Relaxed structures: I-42d CdSnP2(101) on R3m GeTe(11-20)

2 cells of CdSnP2(101) on 3 of GeTe(11-20), with [010] along [2-201]; the film is strained by +3.2% and −1.8% in the plane and −0.7% along its normal. The learned potential PET-MAD placed the film on the substrate, for up to three pairs of terminations. DFT then relaxed up to 6 Å on each side of the interface, with the rest of the substrate held and the rest of the film rigid, and the same atoms of each slab alone.

The interface (20 Cd, 33 Ge, 40 P, 20 Sn and 33 Te atoms), relaxed in r2SCAN+rVV10:
146
Lattice="0.281 6.0019 0 -12.9585 0 0 0 0 61.44" pbc="T T F"
Te -8.854 2.761 6.625
Te -4.534 2.761 6.625
Te -0.215 2.761 6.625
Ge -8.939 0.068 6.895
Ge -4.619 0.068 6.895
Ge -0.3 0.068 6.895
Ge -10.879 2.937 8.505
Ge -6.559 2.937 8.505
Ge -2.24 2.937 8.505
Te -10.875 5.783 8.698
Te -6.555 5.783 8.698
Te -2.236 5.783 8.698
Te -8.817 2.795 10.892
Te -4.497 2.795 10.892
Te -0.178 2.795 10.892
Ge -8.726 0.078 10.971
Ge -4.406 0.078 10.971
Ge -0.087 0.078 10.971
Ge -10.677 2.988 12.955
Ge -6.358 2.988 12.955
Ge -2.038 2.988 12.955
Te -10.825 5.795 12.955
Te -6.506 5.795 12.955
Te -2.186 5.795 12.955
Te -8.806 2.794 15.044
Te -4.487 2.794 15.044
Te -0.167 2.794 15.044
Ge -8.377 5.989 15.044
Ge -4.057 5.989 15.044
Ge 0.262 5.989 15.044
Ge -10.677 2.988 17.132
Ge -6.358 2.988 17.132
Ge -2.038 2.988 17.132
Te -10.825 5.795 17.132
Te -6.506 5.795 17.132
Te -2.186 5.795 17.132
Te -8.806 2.794 19.22
Te -4.487 2.794 19.22
Te -0.167 2.794 19.22
Ge -8.377 5.989 19.22
Ge -4.057 5.989 19.22
Ge 0.262 5.989 19.22
Ge -10.677 2.988 21.308
Ge -6.358 2.988 21.308
Ge -2.038 2.988 21.308
Te -10.825 5.795 21.308
Te -6.506 5.795 21.308
Te -2.186 5.795 21.308
Te -8.774 2.777 23.313
Ge -0.131 0.054 23.424
Te -4.467 2.859 23.383
Te -0.208 2.869 23.388
Ge -8.307 5.976 23.409
Ge -4.491 0.058 23.672
Ge -10.735 2.765 25.424
Te -10.803 5.881 25.417
Te -6.497 5.915 25.497
Ge -6.384 3.14 25.564
Ge -2.136 3.227 25.562
Te -2.225 6.001 25.651
Te -8.801 2.532 27.287
Te -0.01 3.131 27.385
Te -4.568 2.963 27.653
Ge -4.529 0.226 27.757
Ge -11.861 5.513 27.902
Ge -9.813 4.362 28.829
P -7.954 5.719 29.072
Cd -12.77 1.474 29.836
Cd -6.023 4.26 29.919
P -3.871 5.716 30.223
P -10.598 2.838 30.503
Sn -1.977 3.942 30.678
Sn -8.723 1.16 31.057
P -0.27 5.758 31.606
P -6.741 2.603 31.68
Sn -4.707 1.227 32.238
Sn -11.238 4.423 32.388
P -2.906 2.873 32.86
P -9.194 5.763 33.002
Cd -1.02 1.339 33.623
Cd -7.208 4.245 33.62
P -11.931 2.854 34.239
P -5.263 5.848 34.216
Cd -9.999 1.294 34.936
Cd -3.379 4.295 34.936
P -8 2.809 35.597
P -1.38 5.81 35.597
Sn -6.101 1.299 36.23
Sn -12.44 4.3 36.23
P -4.124 2.756 36.867
P -10.463 5.757 36.867
Sn -2.187 1.315 37.536
Sn -8.525 4.316 37.536
P -0.21 2.797 38.13
P -6.548 5.798 38.13
Cd -11.218 1.309 38.861
Cd -4.598 4.31 38.861
P -9.221 2.853 39.475
P -2.601 5.854 39.475
Cd -7.314 1.294 40.165
Cd -0.694 4.295 40.165
P -5.315 2.809 40.825
P -11.654 5.81 40.825
Sn -3.416 1.299 41.459
Sn -9.755 4.3 41.459
P -1.439 2.756 42.096
P -7.778 5.757 42.096
Sn -12.46 1.315 42.764
Sn -5.84 4.316 42.764
P -10.483 2.797 43.358
P -3.863 5.798 43.358
Cd -8.533 1.309 44.089
Cd -1.913 4.31 44.089
P -6.536 2.853 44.703
P 0.084 5.854 44.703
Cd -4.629 1.294 45.393
Cd -10.968 4.295 45.393
P -2.63 2.809 46.054
P -8.969 5.81 46.054
Sn -0.732 1.299 46.687
Sn -7.07 4.3 46.687
P -11.713 2.756 47.324
P -5.093 5.757 47.324
Sn -9.775 1.315 47.993
Sn -3.155 4.316 47.993
P -7.798 2.797 48.587
P -1.179 5.798 48.587
Cd -5.848 1.309 49.318
Cd -12.187 4.31 49.318
P -3.877 2.822 49.947
P -10.197 5.881 49.958
Cd -8.248 4.324 50.59
Cd -2.059 1.14 50.692
P -0.055 2.797 51.118
P -6.312 5.851 51.287
Sn -11.051 1.478 51.834
Sn -4.581 4.151 51.994
P -9.043 2.922 52.626
P -2.482 5.45 52.624
Sn -0.435 4.074 53.239
Sn -7.267 1.148 53.403
P -12.14 0.277 53.895
Cd -9.22 5.22 53.918
P -5.247 2.763 54.018
Cd -2.987 1.524 54.064
P -0.432 1.896 54.808

The strained slab of I-42d CdSnP2(101) alone (20 Cd, 40 P and 20 Sn atoms), relaxed in r2SCAN+rVV10:
80
Lattice="0.281 6.0019 0 -12.9585 0 0 0 0 40.32" pbc="T T F"
P -8.551 5.109 7.385
P -9.936 3.497 8.052
Cd -1.798 1.322 8.183
Cd -6.185 4.573 8.229
P -3.846 5.745 8.373
Sn -8.759 1.233 8.994
Sn -2.163 3.938 9.061
P -0.284 5.578 9.643
P -6.652 2.526 9.689
Sn -11.046 4.383 10.233
Sn -4.745 1.121 10.448
P -9.2 5.893 11.024
P -2.893 2.679 11.138
Cd -7.324 4.186 11.611
Cd -0.852 1.217 11.689
P -11.869 2.902 12.201
P -5.358 5.75 12.348
Cd -10.023 1.278 13.01
Cd -3.403 4.279 13.01
P -8.024 2.793 13.671
P -1.404 5.794 13.671
Sn -6.125 1.282 14.304
Sn -12.464 4.283 14.304
P -4.148 2.74 14.941
P -10.487 5.741 14.941
Sn -2.21 1.299 15.61
Sn -8.549 4.3 15.61
P -0.233 2.78 16.204
P -6.572 5.781 16.204
Cd -11.242 1.293 16.934
Cd -4.622 4.294 16.934
P -9.245 2.837 17.549
P -2.625 5.838 17.549
Cd -7.338 1.278 18.239
Cd -0.718 4.279 18.239
P -5.339 2.793 18.899
P -11.677 5.794 18.899
Sn -3.44 1.282 19.533
Sn -9.779 4.283 19.533
P -1.463 2.74 20.169
P -7.802 5.741 20.169
Sn -12.484 1.299 20.838
Sn -5.864 4.3 20.838
P -10.507 2.78 21.432
P -3.887 5.781 21.432
Cd -8.557 1.293 22.163
Cd -1.937 4.294 22.163
P -6.56 2.837 22.777
P 0.06 5.838 22.777
Cd -4.653 1.278 23.467
Cd -10.992 4.279 23.467
P -2.654 2.793 24.128
P -8.993 5.794 24.128
Sn -0.755 1.282 24.761
Sn -7.094 4.283 24.761
P -11.737 2.74 25.398
P -5.117 5.741 25.398
Sn -9.799 1.299 26.067
Sn -3.179 4.3 26.067
P -7.822 2.78 26.661
P -1.202 5.781 26.661
Cd -5.872 1.293 27.392
Cd -12.211 4.294 27.392
P -3.901 2.806 28.021
P -10.221 5.864 28.032
Cd -8.272 4.307 28.664
Cd -2.083 1.124 28.766
P -0.079 2.781 29.191
P -6.335 5.835 29.361
Sn -11.074 1.461 29.908
Sn -4.605 4.134 30.068
P -9.067 2.905 30.7
P -2.506 5.434 30.698
Sn -0.459 4.057 31.313
Sn -7.291 1.132 31.477
P -12.163 0.26 31.969
Cd -9.244 5.203 31.992
Cd -3.011 1.507 32.138
P -5.271 2.746 32.092
P -0.456 1.879 32.882

The interface (20 Cd, 33 Ge, 40 P, 20 Sn and 33 Te atoms), relaxed in r2SCAN+rVV10:
146
Lattice="0.281 6.0019 0 -12.9585 0 0 0 0 64" pbc="T T F"
Te -8.854 2.761 7.449
Te -4.534 2.761 7.449
Te -0.215 2.761 7.449
Ge -8.939 0.068 7.718
Ge -4.619 0.068 7.718
Ge -0.3 0.068 7.718
Ge -10.879 2.937 9.329
Ge -6.559 2.937 9.329
Ge -2.24 2.937 9.329
Te -10.875 5.783 9.522
Te -6.555 5.783 9.522
Te -2.236 5.783 9.522
Te -8.817 2.795 11.715
Te -4.497 2.795 11.715
Te -0.178 2.795 11.715
Ge -8.726 0.078 11.794
Ge -4.406 0.078 11.794
Ge -0.087 0.078 11.794
Ge -10.677 2.988 13.779
Ge -6.358 2.988 13.779
Ge -2.038 2.988 13.779
Te -10.825 5.795 13.779
Te -6.506 5.795 13.779
Te -2.186 5.795 13.779
Te -8.806 2.794 15.867
Te -4.487 2.794 15.867
Te -0.167 2.794 15.867
Ge -8.377 5.989 15.867
Ge -4.057 5.989 15.867
Ge 0.262 5.989 15.867
Ge -10.677 2.988 17.955
Ge -6.358 2.988 17.955
Ge -2.038 2.988 17.955
Te -10.825 5.795 17.955
Te -6.506 5.795 17.955
Te -2.186 5.795 17.955
Te -8.806 2.794 20.044
Te -4.487 2.794 20.044
Te -0.167 2.794 20.044
Ge -8.377 5.989 20.044
Ge -4.057 5.989 20.044
Ge 0.262 5.989 20.044
Ge -10.677 2.988 22.132
Ge -6.358 2.988 22.132
Ge -2.038 2.988 22.132
Te -10.825 5.795 22.132
Te -6.506 5.795 22.132
Te -2.186 5.795 22.132
Ge -4.38 0.003 24.121
Ge -8.731 0.071 24.149
Te -4.472 2.781 24.184
Te -0.156 2.797 24.178
Ge 0.199 5.997 24.167
Te -8.859 2.787 24.259
Ge -6.396 2.897 26.261
Te -2.196 5.752 26.318
Te -11.025 5.852 26.318
Ge -1.996 2.928 26.371
Te -6.464 5.747 26.38
Ge -10.909 3.061 26.553
Ge -4.264 5.972 28.147
Te -4.42 2.667 28.153
Ge -0.271 0.093 28.286
Ge -8.498 5.881 28.374
Te -0.227 2.788 28.496
Te -8.909 3.123 28.478
Cd -6.115 2.234 30.395
P -7.72 0.376 30.456
Cd -9.688 1.959 31.128
P -11.813 0.525 31.378
P -4.801 3.799 31.817
Sn -6.855 5.029 32.46
P -2.697 0.573 32.624
Sn -0.596 1.867 32.557
P -8.945 3.636 32.914
Sn -10.872 5.134 33.424
Sn -4.486 2.084 33.603
P 0.092 3.678 34.115
P -6.534 0.696 34.249
Cd -1.9 5.183 34.795
Cd -8.548 2.108 34.926
P -10.513 0.536 35.455
P -3.818 3.581 35.518
Cd -12.378 2.131 36.181
Cd -5.758 5.132 36.181
P -1.418 0.616 36.842
P -7.757 3.617 36.842
Sn -3.317 2.126 37.475
Sn -9.655 5.127 37.475
P -5.294 0.669 38.112
P -11.633 3.67 38.112
Sn -7.232 2.11 38.781
Sn -0.612 5.111 38.781
P -9.208 0.628 39.374
P -2.589 3.629 39.374
Cd -11.158 2.116 40.105
Cd -4.539 5.117 40.105
P -0.197 0.572 40.719
P -6.536 3.573 40.719
Cd -2.104 2.131 41.41
Cd -8.443 5.132 41.41
P -4.103 0.616 42.07
P -10.442 3.617 42.07
Sn -6.001 2.126 42.704
Sn -12.34 5.127 42.704
P -7.979 0.669 43.34
P -1.359 3.67 43.34
Sn -9.916 2.11 44.009
Sn -3.297 5.111 44.009
P -11.893 0.628 44.603
P -5.274 3.629 44.603
Cd -0.885 2.116 45.334
Cd -7.223 5.117 45.334
P -2.882 0.572 45.948
P -9.221 3.573 45.948
Cd -4.789 2.131 46.638
Cd -11.128 5.132 46.638
P -6.788 0.616 47.298
P -0.168 3.617 47.298
Sn -8.686 2.126 47.932
Sn -2.067 5.127 47.932
P -10.664 0.669 48.569
P -4.044 3.67 48.569
Sn -12.601 2.11 49.238
Sn -5.982 5.111 49.238
P -1.62 0.628 49.831
P -7.959 3.629 49.831
Cd -3.57 2.116 50.562
Cd -9.908 5.117 50.562
P -5.553 0.585 51.148
P -11.884 3.539 51.199
Cd -0.872 5.097 51.83
Cd -7.337 2.224 51.937
P -9.405 0.669 52.467
P -2.888 3.639 52.5
Sn -11.39 2.035 53.179
Sn -4.787 5.183 53.164
P -0.429 0.615 53.793
Sn -8.765 4.749 53.965
P -6.599 3.622 54.054
Sn -2.367 2.123 54.461
P -4.523 0.856 55.033
P -10.481 3.387 55.134
Cd -12.703 4.617 55.337
Cd -2.963 5.082 56.117
P -1.498 3.21 56.562

The strained slab of I-42d CdSnP2(101) alone (20 Cd, 40 P and 20 Sn atoms), relaxed in r2SCAN+rVV10:
80
Lattice="0.281 6.0019 0 -12.9585 0 0 0 0 40.32" pbc="T T F"
P -7.947 0.282 6.916
Cd -6.345 2.031 7.394
Cd -9.625 1.694 8.212
P -11.873 0.491 8.353
P -4.921 3.731 8.434
Sn -6.94 5.144 9.032
P -2.736 0.612 9.494
Sn -0.597 1.812 9.587
P -8.948 3.662 9.694
Sn -10.888 5.088 10.335
Sn -4.553 2.136 10.372
P -6.534 0.631 10.99
P 0.024 3.72 11.024
Cd -1.994 5.209 11.644
Cd -8.492 2.11 11.706
P -10.504 0.56 12.295
P -3.878 3.58 12.325
Cd -12.408 2.135 13.002
Cd -5.788 5.136 13.002
P -1.448 0.62 13.663
P -7.787 3.621 13.663
Sn -3.347 2.131 14.296
Sn -9.686 5.132 14.296
P -5.324 0.673 14.933
P -11.663 3.674 14.933
Sn -7.262 2.114 15.602
Sn -0.642 5.115 15.602
P -9.239 0.633 16.196
P -2.619 3.634 16.196
Cd -11.189 2.121 16.927
Cd -4.569 5.122 16.927
P -0.227 0.577 17.541
P -6.566 3.578 17.541
Cd -2.134 2.135 18.231
Cd -8.473 5.136 18.231
P -4.133 0.62 18.891
P -10.472 3.621 18.891
Sn -6.032 2.131 19.525
Sn -12.371 5.132 19.525
P -8.009 0.673 20.162
P -1.389 3.674 20.162
Sn -9.947 2.114 20.831
Sn -3.327 5.115 20.831
P -11.924 0.633 21.424
P -5.304 3.634 21.424
Cd -0.915 2.121 22.155
Cd -7.254 5.122 22.155
P -2.912 0.577 22.769
P -9.251 3.578 22.769
Cd -4.819 2.135 23.459
Cd -11.158 5.136 23.459
P -6.818 0.62 24.12
P -0.199 3.621 24.12
Sn -8.717 2.131 24.753
Sn -2.097 5.132 24.753
P -10.694 0.673 25.39
P -4.074 3.674 25.39
Sn -12.632 2.114 26.059
Sn -6.012 5.115 26.059
P -1.65 0.633 26.653
P -7.989 3.634 26.653
Cd -3.6 2.121 27.384
Cd -9.939 5.122 27.384
P -5.583 0.59 27.969
P -11.914 3.544 28.021
Cd -0.903 5.102 28.651
Cd -7.367 2.229 28.758
P -9.436 0.673 29.288
P -2.918 3.644 29.322
Sn -11.42 2.04 30
Sn -4.817 5.188 29.985
P -0.459 0.62 30.614
Sn -8.796 4.754 30.787
P -6.63 3.626 30.875
Sn -2.397 2.127 31.282
P -4.553 0.86 31.854
P -10.512 3.392 31.955
Cd -12.733 4.621 32.158
Cd -2.993 5.086 32.938
P -1.528 3.215 33.384
